Relaxed structures: Fm-3m CaF2(111) on R-3m Sr3V2O8(0001)

7 cells of CaF2(111) on 3 of Sr3V2O8(0001), with [2-31] along [10-10]; the film is strained by −4.8% and −4.8% in the plane and +5.4% along its normal. The learned potential PET-MAD placed the film on the substrate, for up to three pairs of terminations. DFT then relaxed up to 6 Å on each side of the interface, with the rest of the substrate held and the rest of the film rigid, and the same atoms of each slab alone.

The interface (42 Ca, 84 F, 72 O, 27 Sr and 18 V atoms), relaxed in r2SCAN+rVV10:
243
Lattice="0 9.6626 0 -8.3681 -4.8313 0 0 0 53.76" pbc="T T F"
Sr -5.675 0.011 7.369
Sr -0.097 0.011 7.369
Sr -2.886 4.842 7.369
O -3.163 0.122 7.61
O -5.952 4.954 7.61
O -0.373 4.954 7.61
O -6.923 2.178 7.798
O -1.344 2.178 7.798
O -4.133 7.01 7.798
O -6.857 -2.105 7.998
O -4.067 2.726 7.998
O -1.278 7.558 7.998
V -5.629 -3.225 8.381
V -2.84 1.606 8.381
V -0.05 6.438 8.381
O -5.387 -0.157 9.649
O -8.177 4.674 9.649
O -2.598 4.674 9.649
Sr -2.954 -1.417 9.786
Sr -5.744 3.414 9.786
Sr -0.165 3.414 9.786
O -8.273 1.289 10.054
O -2.694 1.289 10.054
O -5.483 6.121 10.054
V -5.585 0.002 11.327
V -0.006 0.002 11.327
V -2.795 4.833 11.327
O -5.649 1.635 11.822
O -0.07 1.635 11.822
O -2.86 6.466 11.822
O -6.971 -0.84 11.859
O -4.181 3.991 11.859
O -1.392 8.823 11.859
O -4.212 -0.753 11.994
O -7.001 4.078 11.994
O -1.423 4.078 11.994
Sr -5.579 -3.221 12.466
Sr -2.789 1.61 12.466
Sr 0 6.442 12.466
Sr -2.789 -1.61 13.886
Sr -5.579 3.221 13.886
Sr 0 3.221 13.886
O -6.973 -4.026 14.485
O -5.579 -1.611 14.485
O -6.974 0.806 14.485
O -4.183 0.806 14.485
O -1.395 0.806 14.485
O -2.789 3.22 14.485
O -4.185 5.637 14.485
O -1.394 5.637 14.485
O 0 8.051 14.485
V -5.579 0 15.069
V 0 0 15.069
V -2.789 4.831 15.069
O -2.789 -1.61 16.296
O -5.579 3.221 16.296
O 0 3.221 16.296
Sr -5.579 -3.221 16.532
Sr -2.789 1.61 16.532
Sr 0 6.442 16.532
O -5.579 0 16.768
O 0 0 16.768
O -2.789 4.831 16.768
V -2.789 -1.61 17.995
V -5.579 3.221 17.995
V 0 3.221 17.995
O -6.973 -2.416 18.58
O -4.185 -2.416 18.58
O -2.789 0.001 18.58
O -6.974 2.415 18.58
O -4.183 2.415 18.58
O -1.395 2.415 18.58
O -5.579 4.832 18.58
O 0 4.832 18.58
O -1.394 7.247 18.58
Sr -5.579 0 19.178
Sr 0 0 19.178
Sr -2.789 4.831 19.178
Sr -5.579 -3.221 20.598
Sr -2.789 1.61 20.598
Sr 0 6.442 20.598
O -8.307 -3.195 21.138
O -4.222 -0.893 21.125
O -7.056 -0.715 21.089
O -6.936 4.027 21.141
O -4.168 4.013 21.13
O -1.437 -0.8 21.171
O -2.788 6.412 21.172
O -5.503 1.595 21.302
O -1.456 4.016 21.267
V -0.011 3.239 21.73
V -2.81 8.02 21.739
V -5.549 3.245 21.76
O -2.199 1.367 23.024
O -0.038 7.056 22.979
O -5.751 -3.276 23.072
Sr -8.324 -4.803 23.172
Sr -5.628 -0.278 23.17
Sr -3.021 4.909 23.326
O -2.987 -1.72 23.425
O -8.174 -1.531 23.404
O -5.427 3.47 23.436
V -8.312 1.867 24.636
V -2.639 1.409 24.667
V -5.823 -3.236 24.786
O -7.019 0.825 24.943
O -4.222 0.86 24.866
O -2.587 3.035 25.233
O -1.381 5.909 25.17
O -5.626 -1.631 25.284
O -7.343 -3.717 25.396
O -4.498 5.543 25.438
O -7.934 3.283 25.513
O -1.668 0.338 25.597
Sr -5.298 2.908 25.707
Sr -0.039 3.701 25.703
Sr -3.149 7.839 25.785
Ca -0.035 0.005 27.174
F -0.182 2.382 27.728
F -6.098 3.932 27.809
F -1.705 7.976 27.761
F -4.814 -2.055 28.014
F -7.433 0.516 28.009
F -3.988 1.401 28
F -2.591 4.761 28.056
Ca -2.217 2.68 28.898
Ca -4.621 5.448 28.889
Ca -6.933 -1.492 29.049
Ca -1.035 6.141 28.991
Ca -3.343 -0.675 29.085
Ca -5.908 2.011 29.104
F -1.56 0.593 29.192
F -6.571 -3.549 29.699
F -7.87 2.688 29.787
F -4.227 3.386 29.807
F -0.614 4.037 29.836
F -5.386 -0.064 29.873
F -3.031 6.851 29.856
F -2.217 2.564 31.304
F -6.977 -1.468 31.383
F -3.329 -0.675 31.372
F -5.816 1.99 31.406
F -4.602 5.433 31.363
F -1.039 6.113 31.386
F -8.248 4.773 31.523
Ca -6.612 -3.568 32.179
Ca -7.827 2.712 32.212
Ca -4.203 3.368 32.234
Ca -0.624 4.047 32.23
Ca -3.02 6.816 32.244
Ca -5.402 -0.076 32.295
Ca -1.772 0.616 32.369
F -4.998 -2.15 33.087
F -7.407 0.608 33.099
F -3.813 1.311 33.139
F -0.205 2.035 33.147
F -6.181 4.048 33.108
F -2.611 4.725 33.089
F -1.451 8.168 33.152
F -6.601 -3.534 34.688
F -5.405 -0.083 34.688
F -1.819 0.608 34.688
F -7.796 2.678 34.688
F -4.21 3.368 34.688
F -0.624 4.058 34.688
F -3.014 6.819 34.688
Ca -5.007 -2.154 35.551
Ca -7.398 0.607 35.551
Ca -3.811 1.297 35.551
Ca -0.225 1.987 35.551
Ca -6.202 4.058 35.551
Ca -2.616 4.748 35.551
Ca -1.42 8.199 35.551
F -6.999 -1.463 36.415
F -3.413 -0.773 36.415
F -5.804 1.988 36.415
F -2.217 2.678 36.415
F -8.195 4.748 36.415
F -4.608 5.439 36.415
F -1.022 6.129 36.415
F -5.007 -2.153 37.991
F -7.398 0.607 37.991
F -3.811 1.298 37.991
F -0.225 1.988 37.991
F -6.202 4.058 37.991
F -2.616 4.749 37.991
F -1.42 8.2 37.991
Ca -6.999 -1.464 38.855
Ca -3.413 -0.774 38.855
Ca -5.804 1.987 38.855
Ca -2.217 2.678 38.855
Ca -8.195 4.748 38.855
Ca -4.608 5.438 38.855
Ca -1.022 6.128 38.855
F -6.601 -3.534 39.718
F -5.405 -0.083 39.718
F -1.819 0.607 39.718
F -7.796 2.678 39.718
F -4.21 3.368 39.718
F -0.624 4.058 39.718
F -3.014 6.819 39.718
F -6.996 -1.462 41.294
F -3.41 -0.772 41.294
F -5.801 1.989 41.294
F -2.214 2.679 41.294
F -8.192 4.75 41.294
F -4.605 5.44 41.294
F -1.019 6.13 41.294
Ca -6.597 -3.529 42.166
Ca -5.402 -0.078 42.166
Ca -1.815 0.612 42.166
Ca -7.793 2.682 42.166
Ca -4.206 3.373 42.166
Ca -0.62 4.063 42.166
Ca -3.011 6.824 42.166
F -5.005 -2.151 43.027
F -7.395 0.609 43.027
F -3.809 1.299 43.027
F -0.223 1.99 43.027
F -6.2 4.06 43.027
F -2.614 4.75 43.027
F -1.418 8.201 43.027
F -6.605 -3.537 44.581
F -5.409 -0.086 44.581
F -1.823 0.605 44.581
F -7.8 2.675 44.581
F -4.214 3.365 44.581
F -0.628 4.055 44.581
F -3.019 6.816 44.581
Ca -5.008 -2.156 45.459
Ca -7.399 0.604 45.459
Ca -3.813 1.295 45.459
Ca -0.227 1.985 45.459
Ca -6.204 4.055 45.459
Ca -2.617 4.745 45.459
Ca -1.422 8.196 45.459
F -7.005 -1.465 46.363
F -3.419 -0.775 46.363
F -5.81 1.986 46.363
F -2.224 2.676 46.363
F -8.201 4.747 46.363
F -4.615 5.437 46.363
F -1.028 6.127 46.363

The strained slab of Fm-3m CaF2(111) alone (42 Ca and 84 F atoms), relaxed in r2SCAN+rVV10:
126
Lattice="0 9.6626 0 -8.3681 -4.8313 0 0 0 32" pbc="T T F"
F -5.013 -2.157 6.866
F -7.404 0.604 6.866
F -3.818 1.293 6.866
F -0.232 1.984 6.865
F -6.209 4.054 6.866
F -2.622 4.745 6.866
F -1.427 8.195 6.866
Ca -7.006 -1.467 7.76
Ca -3.42 -0.777 7.761
Ca -5.81 1.984 7.76
Ca -2.224 2.674 7.76
Ca -8.201 4.745 7.76
Ca -4.615 5.435 7.76
Ca -1.029 6.125 7.76
F -6.607 -3.538 8.628
F -5.412 -0.087 8.629
F -1.825 0.604 8.629
F -7.803 2.674 8.629
F -4.216 3.364 8.629
F -0.63 4.054 8.629
F -3.021 6.815 8.629
F -7.006 -1.467 10.183
F -3.42 -0.777 10.183
F -5.811 1.984 10.183
F -2.225 2.675 10.183
F -8.201 4.745 10.183
F -4.616 5.435 10.183
F -1.029 6.125 10.183
Ca -5.413 -0.086 11.049
Ca -1.826 0.604 11.05
Ca -7.803 2.675 11.05
Ca -4.217 3.365 11.05
Ca -0.631 4.055 11.05
Ca -3.022 6.816 11.05
Ca -6.608 -3.537 11.05
F -5.014 -2.157 11.915
F -7.405 0.604 11.915
F -3.819 1.294 11.915
F -0.232 1.984 11.915
F -6.209 4.055 11.915
F -2.623 4.745 11.915
F -1.428 8.196 11.915
F -6.609 -3.536 13.483
F -5.413 -0.085 13.483
F -1.827 0.605 13.483
F -7.804 2.675 13.483
F -4.218 3.366 13.483
F -0.631 4.056 13.483
F -3.022 6.817 13.483
Ca -5.015 -2.156 14.347
Ca -7.406 0.604 14.347
Ca -3.819 1.294 14.347
Ca -0.233 1.985 14.347
Ca -6.21 4.055 14.347
Ca -2.624 4.745 14.347
Ca -1.428 8.196 14.347
F -7.007 -1.466 15.21
F -3.421 -0.776 15.21
F -5.812 1.985 15.21
F -2.225 2.675 15.21
F -8.203 4.746 15.21
F -4.616 5.436 15.21
F -1.03 6.126 15.21
F -5.015 -2.156 16.787
F -7.406 0.605 16.787
F -3.819 1.295 16.787
F -0.233 1.985 16.787
F -6.21 4.056 16.787
F -2.624 4.746 16.787
F -1.428 8.197 16.787
Ca -7.007 -1.466 17.65
Ca -3.421 -0.776 17.65
Ca -5.812 1.985 17.65
Ca -2.225 2.675 17.65
Ca -8.203 4.745 17.65
Ca -4.616 5.436 17.65
Ca -1.03 6.126 17.65
F -6.609 -3.536 18.514
F -5.413 -0.085 18.514
F -1.827 0.605 18.514
F -7.804 2.675 18.514
F -4.218 3.365 18.514
F -0.631 4.056 18.514
F -3.022 6.816 18.514
F -7.004 -1.465 20.09
F -3.418 -0.774 20.09
F -5.809 1.986 20.09
F -2.222 2.676 20.09
F -8.2 4.747 20.09
F -4.613 5.437 20.09
F -1.027 6.127 20.09
Ca -6.605 -3.532 20.962
Ca -5.41 -0.081 20.962
Ca -1.823 0.609 20.962
Ca -7.801 2.68 20.962
Ca -4.214 3.37 20.962
Ca -0.628 4.06 20.962
Ca -3.019 6.821 20.962
F -5.013 -2.154 21.823
F -7.403 0.607 21.823
F -3.817 1.297 21.823
F -0.231 1.987 21.823
F -6.208 4.058 21.823
F -2.622 4.748 21.823
F -1.426 8.199 21.823
F -6.613 -3.539 23.377
F -5.417 -0.088 23.377
F -1.831 0.602 23.377
F -7.808 2.672 23.377
F -4.222 3.363 23.377
F -0.636 4.053 23.377
F -3.026 6.814 23.377
Ca -5.016 -2.159 24.254
Ca -7.407 0.602 24.254
Ca -3.821 1.292 24.254
Ca -0.234 1.982 24.254
Ca -6.212 4.053 24.254
Ca -2.625 4.743 24.254
Ca -1.43 8.194 24.254
F -7.013 -1.467 25.159
F -3.427 -0.777 25.159
F -5.818 1.984 25.159
F -2.232 2.674 25.159
F -8.209 4.744 25.159
F -4.623 5.434 25.159
F -1.036 6.125 25.159
